Relaxed crystal structures

Y2Bi2O (C2/m), relaxed in r2SCAN+rVV10:
{"group": "C2/m", "cell": {"a": 13.19, "b": 4.137, "c": 11.132, "beta": 122.68}, "sites": [["Y", "4i", 0.035, 0, 0.1951], ["Y", "4i", 0.1966, 0, 0.5817], ["Bi", "4i", 0.3615, 0, 0.9384], ["Bi", "4i", 0.4494, 0, 0.337], ["O", "4i", 0.2129, 0, 0.3933]]}

Y2BiO2 (I4/mmm), relaxed in r2SCAN+rVV10:
{"group": "I4/mmm", "cell": {"a": 3.859, "c": 13.403}, "sites": [["Y", "4e", 0, 0, 0.3321], ["Bi", "2a", 0, 0, 0], ["O", "4d", 0, 0.5, 0.25]]}

Y5Tl2Bi2 (Cmce), relaxed in r2SCAN+rVV10:
{"group": "Cmce", "cell": {"a": 15.655, "b": 8.185, "c": 8.194}, "sites": [["Y", "4a", 0, 0, 0], ["Y", "16g", 0.1322, 0.1668, 0.3351], ["Tl", "8f", 0, 0.1337, 0.633], ["Bi", "8d", 0.205, 0, 0]]}

Y7Bi4 (C2/m), relaxed in r2SCAN+rVV10:
{"group": "C2/m", "cell": {"a": 18.209, "b": 4.348, "c": 17.426, "beta": 105.62}, "sites": [["Y", "2a", 0, 0, 0], ["Y", "2d", 0, 0.5, 0.5], ["Y", "4i", 0, 0, 0.3376], ["Y", "4i", 0.178, 0, 0.5444], ["Y", "4i", 0.1938, 0, 0.3063], ["Y", "4i", 0.2052, 0, 0.7933], ["Y", "4i", 0.3412, 0, 0.0338], ["Y", "4i", 0.4258, 0, 0.8331], ["Bi", "4i", 0.0583, 0, 0.8482], ["Bi", "4i", 0.1819, 0, 0.1068], ["Bi", "4i", 0.3697, 0, 0.5975], ["Bi", "4i", 0.3708, 0, 0.34]]}

Y3ThBi4 (Cmmm), relaxed in r2SCAN+rVV10:
{"group": "Cmmm", "cell": {"a": 8.956, "b": 12.67, "c": 4.493}, "sites": [["Y", "2a", 0, 0, 0], ["Y", "4f", 0.25, 0.25, 0.5], ["Th", "2b", 0.5, 0, 0], ["Bi", "4h", 0.2439, 0, 0.5], ["Bi", "4i", 0, 0.2472, 0]]}

CaY5Bi6 (C2/m), relaxed in r2SCAN+rVV10:
{"group": "C2/m", "cell": {"a": 7.753, "b": 13.411, "c": 7.726, "beta": 109.53}, "sites": [["Ca", "2a", 0, 0, 0], ["Y", "2d", 0, 0.5, 0.5], ["Y", "4g", 0, 0.3326, 0], ["Y", "4h", 0, 0.165, 0.5], ["Bi", "4i", 0.2537, 0, 0.7487], ["Bi", "8j", 0.247, 0.3314, 0.7477]]}
